Relaxed structures from a DFT study of an N vacancy near the interface of h-BN on monolayer MoS2

They can include metastable forms and reference structures, such as a clean host or a free molecule. Learned potentials proposed many of the starting structures, and made any amorphous part.

A reaction's end (B126HMo26N125S52, charge +2), relaxed in HSE06+D3(BJ):
330
Lattice="11.4384 0 0 0 19.8119 0 0 0 16.3476" pbc="T T T"
S 9.981 3.635 1.548
S 6.901 4.396 1.545
S 3.819 5.162 1.544
S 0.741 5.925 1.543
S 9.103 6.686 1.542
S 6.022 7.449 1.542
S 2.939 8.213 1.541
S 11.302 8.975 1.542
S 8.224 9.738 1.542
S 5.142 10.5 1.544
S 2.061 11.261 1.546
S 10.421 12.024 1.549
S 7.341 12.786 1.55
S 10.86 0.587 1.564
S 7.779 1.348 1.554
S 4.698 2.111 1.551
S 1.62 2.876 1.551
S 4.259 13.545 1.552
S 1.18 14.309 1.562
S 9.538 15.072 1.563
S 6.456 15.83 1.558
S 3.375 16.59 1.566
S 0.298 17.353 1.578
S 8.658 18.113 1.566
S 5.576 18.875 1.558
S 2.496 19.638 1.565
Mo 9.095 0.084 3.095
Mo 6.018 0.845 3.087
Mo 2.941 1.609 3.089
Mo 11.299 2.372 3.087
Mo 8.219 3.131 3.082
Mo 5.14 3.893 3.079
Mo 2.06 4.658 3.079
Mo 10.421 5.418 3.077
Mo 7.342 6.179 3.075
Mo 4.26 6.942 3.075
Mo 1.181 7.705 3.075
Mo 9.543 8.466 3.075
Mo 6.463 9.228 3.075
Mo 3.381 9.989 3.077
Mo 0.302 10.75 3.079
Mo 8.661 11.512 3.08
Mo 5.581 12.273 3.082
Mo 2.501 13.032 3.087
Mo 10.858 13.795 3.091
Mo 7.777 14.558 3.09
Mo 4.699 15.319 3.092
Mo 1.619 16.081 3.107
Mo 9.975 16.845 3.107
Mo 6.895 17.607 3.094
Mo 3.82 18.37 3.097
Mo 0.739 19.134 3.107
S 10.854 0.603 4.627
S 7.775 1.36 4.619
S 4.701 2.122 4.617
S 1.621 2.887 4.616
S 9.978 3.646 4.613
S 6.9 4.403 4.611
S 3.819 5.167 4.61
S 0.74 5.929 4.609
S 9.102 6.688 4.608
S 6.021 7.45 4.608
S 2.939 8.211 4.608
S 11.301 8.971 4.609
S 8.223 9.733 4.609
S 5.142 10.493 4.61
S 2.061 11.251 4.613
S 10.419 12.011 4.616
S 7.339 12.775 4.615
S 4.262 13.535 4.618
S 1.18 14.291 4.626
S 9.532 15.057 4.627
S 6.457 15.825 4.623
S 3.387 16.588 4.629
S 8.648 18.121 4.63
S 5.58 18.883 4.624
S 2.506 19.649 4.628
S 0.299 17.354 4.651
B 4.677 0.368 7.893
N 8.48 0.357 7.909
N 6.032 0.83 7.879
B 2.245 0.895 7.921
N 3.593 1.315 7.896
B 11.202 1.373 7.918
N 1.132 1.79 7.904
B 8.747 1.79 7.898
B 6.305 2.256 7.896
N 10.11 2.263 7.894
B 3.864 2.744 7.897
N 7.667 2.722 7.902
B 1.409 3.223 7.882
N 5.222 3.198 7.912
N 2.77 3.672 7.895
B 10.388 3.691 7.886
N 0.314 4.145 7.876
B 7.938 4.147 7.929
N 9.299 4.616 7.914
B 3.043 5.093 7.922
B 0.588 5.565 7.889
N 1.951 6.026 7.91
B 9.572 6.034 7.927
N 10.934 6.499 7.901
B 2.224 7.441 7.924
B 11.207 7.912 7.901
N 1.131 8.38 7.898
N 10.116 8.852 7.911
B 3.856 9.318 7.949
B 1.405 9.788 7.891
N 2.765 10.262 7.908
B 10.387 10.26 7.892
N 0.312 10.733 7.875
B 7.932 10.73 7.924
B 5.484 11.2 7.922
N 9.295 11.205 7.896
B 3.04 11.666 7.896
N 6.844 11.677 7.91
B 0.585 12.133 7.888
N 4.395 12.15 7.896
N 1.944 12.616 7.893
B 9.561 12.605 7.895
B 7.11 13.081 7.884
N 10.929 13.084 7.905
B 4.669 13.554 7.883
N 8.476 13.559 7.894
B 2.232 14.003 7.919
N 6.026 14.037 7.874
N 3.572 14.51 7.905
B 8.724 14.955 7.918
B 6.293 15.442 7.882
B 3.859 15.907 7.919
N 7.663 15.921 7.906
N 5.204 16.396 7.897
B 7.92 17.327 7.921
B 5.49 17.805 7.897
N 6.852 18.278 7.897
N 4.397 18.753 7.911
B 7.112 19.7 7.892
B 5.493 4.618 7.953
N 6.853 5.083 7.971
N 4.403 5.554 7.967
B 7.123 6.5 7.991
B 4.674 6.969 7.988
N 8.483 6.97 7.97
N 6.034 7.438 8.012
N 3.584 7.908 7.965
B 8.754 8.382 7.953
B 6.304 8.85 7.989
N 7.664 9.323 7.968
N 5.214 9.793 7.966
B 11.193 14.464 7.952
N 1.113 14.965 7.97
N 10.118 15.432 7.97
B 1.486 16.281 7.998
B 10.266 16.794 7.997
N 2.735 16.88 7.973
H 0.271 17.168 8.034
N 9.323 17.81 7.97
B 3.065 18.284 7.958
B 0.646 19.085 8.006
N 1.976 19.237 7.979
B 9.54 19.239 7.956
N 10.906 19.718 7.977
N 4.671 0.362 11.239
B 8.482 0.365 11.242
N 2.22 0.833 11.223
B 3.583 1.308 11.247
N 11.207 1.305 11.223
B 1.13 1.781 11.241
N 8.755 1.776 11.242
B 10.116 2.252 11.247
N 3.853 2.719 11.249
N 1.402 3.191 11.245
N 10.389 3.663 11.25
N 0.585 12.153 11.245
B 1.947 12.621 11.249
N 9.572 12.625 11.244
N 7.121 13.098 11.249
B 10.933 13.092 11.244
N 4.67 13.569 11.245
B 8.482 13.565 11.249
N 2.219 14.041 11.229
B 3.583 14.509 11.242
N 11.207 14.512 11.216
B 1.131 14.979 11.223
N 8.756 14.984 11.228
N 6.305 15.457 11.24
B 10.116 15.451 11.223
N 3.854 15.928 11.225
B 7.666 15.926 11.241
N 1.403 16.399 11.181
B 5.217 16.399 11.243
B 2.768 16.871 11.22
N 10.39 16.871 11.181
B 0.314 17.342 11.199
N 7.939 17.343 11.225
N 5.488 17.815 11.235
B 9.298 17.816 11.221
N 3.037 18.287 11.209
B 6.85 18.288 11.244
N 0.586 18.758 11.171
B 4.402 18.761 11.24
B 1.951 19.233 11.218
N 9.573 19.23 11.21
N 7.122 19.702 11.239
B 10.933 19.706 11.218
B 6.033 0.837 11.252
N 6.304 2.248 11.251
B 7.665 2.723 11.257
B 5.215 3.194 11.259
B 2.764 3.666 11.256
B 0.312 4.137 11.256
N 7.938 4.134 11.256
N 5.486 4.606 11.258
B 9.299 4.609 11.259
N 3.035 5.077 11.256
B 6.848 5.08 11.262
N 0.584 5.549 11.256
B 4.397 5.551 11.262
B 1.946 6.022 11.261
N 9.571 6.021 11.258
N 7.12 6.493 11.26
B 10.933 6.493 11.261
N 4.669 6.964 11.26
B 8.481 6.965 11.263
N 2.217 7.436 11.259
B 6.03 7.436 11.263
B 3.579 7.907 11.262
N 11.205 7.907 11.258
B 1.128 8.378 11.261
N 8.754 8.38 11.259
B 10.115 8.85 11.261
N 6.303 8.852 11.26
N 3.852 9.323 11.259
B 7.664 9.322 11.262
N 1.401 9.794 11.256
B 5.214 9.793 11.262
B 2.763 10.264 11.26
N 10.388 10.266 11.255
B 0.311 10.735 11.257
N 7.937 10.739 11.256
N 5.486 11.21 11.256
B 9.299 11.207 11.257
N 3.035 11.682 11.252
B 6.848 11.679 11.259
B 4.398 12.151 11.256
B 6.032 14.038 11.252
N 6.849 5.079 14.546
N 4.399 5.55 14.546
B 7.121 6.494 14.527
B 4.671 6.965 14.529
N 8.482 6.966 14.545
N 6.032 7.437 14.505
N 3.582 7.908 14.549
B 6.304 8.851 14.529
N 7.665 9.323 14.547
N 5.215 9.794 14.548
N 1.129 14.985 14.533
N 10.117 15.456 14.534
B 1.401 16.399 14.516
N 2.762 16.871 14.531
B 10.389 16.87 14.518
N 0.312 17.342 14.488
N 9.3 17.813 14.536
B 0.584 18.757 14.517
N 1.945 19.229 14.532
N 10.933 19.7 14.533
B 4.669 0.361 14.613
N 8.483 0.36 14.595
B 2.218 0.833 14.579
N 6.031 0.832 14.629
N 3.579 1.304 14.605
B 11.205 1.304 14.579
N 1.129 1.775 14.588
B 8.755 1.777 14.607
B 6.304 2.249 14.617
N 10.117 2.247 14.603
B 3.853 2.721 14.608
N 7.666 2.72 14.61
B 1.402 3.192 14.614
N 5.215 3.192 14.6
N 2.764 3.663 14.607
B 10.389 3.664 14.614
N 0.312 4.135 14.623
B 7.938 4.137 14.585
B 5.488 4.608 14.563
N 9.299 4.607 14.595
B 3.037 5.079 14.586
B 0.585 5.551 14.617
N 1.948 6.021 14.598
B 9.571 6.023 14.585
N 10.933 6.494 14.609
B 2.22 7.437 14.589
B 11.206 7.909 14.612
N 1.13 8.38 14.615
B 8.754 8.38 14.563
N 10.116 8.852 14.602
B 3.854 9.322 14.566
B 1.402 9.794 14.621
N 2.764 10.266 14.604
B 10.389 10.266 14.619
N 0.313 10.739 14.634
B 7.937 10.737 14.587
B 5.487 11.208 14.587
N 9.299 11.21 14.612
B 3.036 11.681 14.611
N 6.848 11.681 14.597
B 0.585 12.153 14.616
N 4.397 12.153 14.608
N 1.947 12.626 14.608
B 9.572 12.625 14.608
B 7.121 13.096 14.615
N 10.934 13.098 14.595
B 4.669 13.568 14.613
N 8.483 13.569 14.604
B 2.218 14.041 14.579
N 6.031 14.041 14.62
N 3.58 14.513 14.587
B 11.206 14.512 14.555
B 8.756 14.983 14.58
B 6.304 15.455 14.611
B 3.852 15.927 14.577
N 7.666 15.927 14.589
N 5.214 16.399 14.599
B 7.938 17.342 14.58
B 5.486 17.814 14.604
B 3.035 18.286 14.553
N 6.849 18.285 14.605
N 4.396 18.757 14.591
B 9.572 19.229 14.556
B 7.121 19.701 14.614

A reaction's end (B126HMo26N125S52, charge +2), relaxed in HSE06+D3(BJ):
330
Lattice="11.4384 0 0 0 19.8119 0 0 0 16.3476" pbc="T T T"
S 7.973 1.23 1.545
S 4.894 1.987 1.546
S 1.818 2.753 1.546
S 10.177 3.515 1.546
S 7.097 4.274 1.543
S 4.017 5.035 1.544
S 0.937 5.8 1.544
S 9.299 6.561 1.543
S 6.22 7.322 1.542
S 3.136 8.086 1.543
S 0.058 8.847 1.542
S 8.421 9.609 1.542
S 5.339 10.372 1.543
S 2.257 11.133 1.544
S 10.618 11.892 1.544
S 7.537 12.656 1.544
S 4.455 13.416 1.547
S 9.736 14.936 1.548
S 6.648 15.701 1.548
S 5.768 18.75 1.548
S 11.059 0.468 1.55
S 1.378 14.178 1.552
S 3.571 16.461 1.554
S 0.5 17.224 1.558
S 8.852 17.988 1.557
S 2.693 19.513 1.553
Mo 6.213 0.718 3.08
Mo 3.136 1.482 3.082
Mo 0.059 2.248 3.082
Mo 8.415 3.007 3.079
Mo 5.337 3.766 3.078
Mo 2.257 4.531 3.078
Mo 10.617 5.293 3.078
Mo 7.538 6.053 3.076
Mo 4.458 6.815 3.076
Mo 1.377 7.578 3.077
Mo 9.738 8.339 3.076
Mo 6.66 9.101 3.076
Mo 3.578 9.863 3.077
Mo 0.498 10.623 3.078
Mo 8.858 11.385 3.077
Mo 5.777 12.147 3.078
Mo 2.697 12.906 3.082
Mo 11.055 13.665 3.083
Mo 7.973 14.431 3.08
Mo 4.893 15.191 3.084
Mo 1.816 15.953 3.094
Mo 10.179 16.709 3.085
Mo 7.081 17.477 3.084
Mo 4.012 18.243 3.086
Mo 0.935 19.007 3.091
Mo 9.296 19.78 3.081
S 11.055 0.477 4.616
S 7.971 1.235 4.611
S 4.896 1.991 4.612
S 1.819 2.758 4.613
S 10.175 3.52 4.612
S 7.097 4.277 4.611
S 4.017 5.038 4.61
S 0.937 5.802 4.611
S 9.298 6.562 4.61
S 6.22 7.323 4.609
S 3.137 8.085 4.609
S 0.057 8.845 4.611
S 8.42 9.607 4.61
S 5.34 10.369 4.61
S 2.257 11.127 4.612
S 10.616 11.886 4.613
S 7.537 12.652 4.611
S 4.457 13.411 4.614
S 1.377 14.166 4.618
S 9.732 14.929 4.614
S 6.649 15.696 4.614
S 3.579 16.461 4.619
S 0.495 17.226 4.631
S 8.853 17.992 4.592
S 5.768 18.755 4.614
S 2.698 19.519 4.617
H 9.255 17.847 6.608
N 9.297 17.831 7.68
B 4.607 0.379 7.896
N 8.428 0.377 7.937
B 2.151 0.847 7.926
N 5.973 0.843 7.891
N 3.511 1.306 7.9
N 1.072 1.784 7.931
B 8.699 1.813 7.933
B 6.247 2.271 7.906
N 10.066 2.257 7.932
B 3.794 2.737 7.91
N 7.611 2.737 7.916
B 1.351 3.216 7.911
N 5.158 3.204 7.917
N 2.71 3.678 7.918
B 10.339 3.689 7.906
N 0.262 4.151 7.9
B 7.885 4.162 7.924
N 9.249 4.625 7.907
B 2.987 5.101 7.945
B 0.537 5.575 7.907
N 1.899 6.042 7.938
B 9.523 6.047 7.911
N 10.886 6.516 7.899
N 8.433 6.989 7.94
B 11.16 7.933 7.904
N 1.084 8.404 7.922
B 8.707 8.405 7.931
N 10.069 8.879 7.899
B 1.358 9.816 7.917
N 2.718 10.293 7.94
B 10.343 10.291 7.892
N 0.267 10.766 7.889
B 7.891 10.764 7.922
B 5.443 11.234 7.939
N 9.254 11.244 7.894
B 2.991 11.701 7.917
N 6.806 11.717 7.921
B 0.542 12.171 7.899
N 4.351 12.18 7.915
B 9.525 12.649 7.904
N 1.898 12.656 7.904
B 7.078 13.125 7.906
N 10.889 13.13 7.913
B 4.622 13.585 7.896
N 8.45 13.618 7.911
B 2.178 14.055 7.913
N 5.983 14.068 7.899
N 3.526 14.539 7.897
N 1.069 15.025 7.948
B 8.715 15.019 7.934
B 6.239 15.47 7.913
B 3.791 15.939 7.903
N 7.619 15.954 7.936
B 1.365 16.387 7.947
N 5.15 16.42 7.905
N 2.67 16.898 7.926
B 10.458 16.881 7.929
B 7.843 17.341 7.907
B 5.422 17.827 7.908
B 2.982 18.303 7.927
N 6.8 18.299 7.912
N 4.331 18.768 7.904
B 9.516 19.305 7.932
B 7.055 19.724 7.909
B 11.158 1.335 7.955
B 5.434 4.628 7.952
N 6.796 5.099 7.954
N 4.348 5.57 7.977
B 7.071 6.519 7.969
B 4.623 6.989 7.997
B 2.174 7.46 7.953
N 5.984 7.461 8.002
N 3.534 7.933 7.992
B 6.257 8.876 7.984
B 3.808 9.347 7.976
N 7.619 9.352 7.951
N 5.17 9.823 7.981
B 11.165 14.516 7.952
N 10.115 15.53 7.964
B 0.52 18.782 7.979
N 1.857 19.206 7.95
N 10.879 19.687 7.988
N 4.624 0.397 11.241
B 8.435 0.402 11.229
N 2.173 0.869 11.236
B 5.985 0.872 11.248
N 11.16 1.34 11.229
B 1.084 1.815 11.248
N 8.708 1.812 11.239
B 10.07 2.287 11.249
N 0.538 12.189 11.245
B 1.9 12.658 11.249
N 9.526 12.661 11.239
N 7.075 13.133 11.244
B 10.887 13.128 11.238
N 4.624 13.605 11.245
B 8.436 13.601 11.238
N 2.173 14.077 11.23
B 5.986 14.074 11.246
B 3.536 14.546 11.242
N 11.16 14.549 11.205
B 1.085 15.017 11.219
N 8.71 15.02 11.206
N 6.259 15.492 11.227
B 10.071 15.488 11.201
N 3.808 15.964 11.227
B 7.619 15.961 11.218
N 1.357 16.436 11.19
B 5.17 16.435 11.235
B 2.721 16.907 11.223
N 10.344 16.908 11.155
B 0.269 17.379 11.193
N 7.893 17.379 11.191
N 5.442 17.851 11.225
B 9.252 17.852 11.198
N 2.991 18.323 11.218
B 6.802 18.325 11.225
N 0.539 18.794 11.189
B 4.353 18.796 11.239
B 1.904 19.269 11.227
N 9.526 19.266 11.19
N 7.075 19.738 11.224
B 10.889 19.741 11.216
B 3.535 1.344 11.253
N 6.257 2.284 11.253
N 3.806 2.755 11.257
B 7.618 2.759 11.257
N 1.355 3.226 11.255
B 5.168 3.23 11.263
B 2.717 3.701 11.263
N 10.342 3.698 11.255
B 0.265 4.172 11.262
N 7.891 4.17 11.26
N 5.44 4.641 11.263
B 9.252 4.644 11.264
N 2.988 5.113 11.263
B 6.801 5.115 11.266
N 0.537 5.585 11.262
B 4.35 5.586 11.266
B 1.899 6.057 11.265
N 9.525 6.056 11.262
N 7.074 6.528 11.263
B 10.886 6.529 11.265
N 4.622 7 11.263
B 8.435 7 11.265
N 2.171 7.472 11.262
B 5.984 7.472 11.265
B 3.533 7.943 11.265
N 11.159 7.943 11.262
B 1.082 8.414 11.264
N 8.708 8.415 11.261
N 6.257 8.887 11.261
B 10.069 8.885 11.263
N 3.805 9.359 11.261
B 7.618 9.357 11.263
N 1.354 9.83 11.259
B 5.167 9.829 11.263
B 2.716 10.3 11.262
N 10.342 10.302 11.256
B 0.265 10.771 11.258
N 7.891 10.774 11.256
N 5.44 11.246 11.257
B 9.252 11.242 11.256
N 2.989 11.718 11.254
B 6.802 11.715 11.257
B 4.351 12.187 11.257
N 4.353 5.585 14.545
B 4.625 7 14.522
N 5.986 7.472 14.515
N 3.536 7.943 14.524
B 6.258 8.886 14.533
B 3.808 9.357 14.541
N 5.168 9.829 14.535
N 10.071 15.491 14.522
B 1.355 16.434 14.532
B 10.343 16.905 14.5
N 0.266 17.378 14.489
B 7.893 17.377 14.546
N 9.254 17.848 14.499
B 0.538 18.793 14.515
N 1.899 19.264 14.548
B 9.526 19.264 14.524
N 10.887 19.735 14.516
B 4.624 0.396 14.618
N 8.437 0.394 14.562
B 2.172 0.868 14.587
N 5.986 0.867 14.621
N 3.534 1.339 14.618
B 11.16 1.339 14.568
N 1.083 1.81 14.589
B 8.709 1.811 14.592
B 6.258 2.284 14.617
N 10.071 2.281 14.593
B 3.807 2.756 14.614
N 7.62 2.754 14.611
B 1.356 3.227 14.61
N 5.169 3.227 14.609
N 2.718 3.698 14.605
B 10.343 3.698 14.617
N 0.267 4.169 14.622
B 7.892 4.171 14.602
B 5.442 4.643 14.573
N 9.254 4.642 14.616
B 2.991 5.114 14.577
N 6.803 5.114 14.57
B 0.54 5.586 14.613
N 1.902 6.056 14.581
B 9.526 6.058 14.609
B 7.075 6.53 14.551
N 10.889 6.528 14.619
N 8.436 7.001 14.578
B 2.175 7.472 14.565
B 11.161 7.943 14.614
N 1.085 8.414 14.595
B 8.709 8.415 14.587
N 10.071 8.887 14.618
N 7.619 9.358 14.565
B 1.357 9.829 14.601
N 2.718 10.301 14.577
B 10.343 10.301 14.626
N 0.267 10.773 14.629
B 7.891 10.772 14.595
B 5.441 11.243 14.576
N 9.253 11.245 14.622
B 2.99 11.715 14.597
N 6.802 11.716 14.594
B 0.539 12.188 14.616
N 4.351 12.188 14.597
N 1.901 12.661 14.609
B 9.526 12.66 14.609
B 7.075 13.131 14.605
N 10.888 13.133 14.6
B 4.624 13.602 14.612
N 8.437 13.604 14.594
B 2.172 14.075 14.592
N 5.986 14.075 14.612
N 3.534 14.548 14.603
B 11.16 14.547 14.558
N 1.083 15.02 14.551
B 8.71 15.018 14.56
B 6.258 15.49 14.598
B 3.806 15.962 14.593
N 7.621 15.962 14.56
N 5.169 16.434 14.601
N 2.716 16.906 14.558
B 5.441 17.849 14.598
B 2.989 18.321 14.572
N 6.803 18.32 14.576
N 4.351 18.792 14.603
B 7.075 19.736 14.588
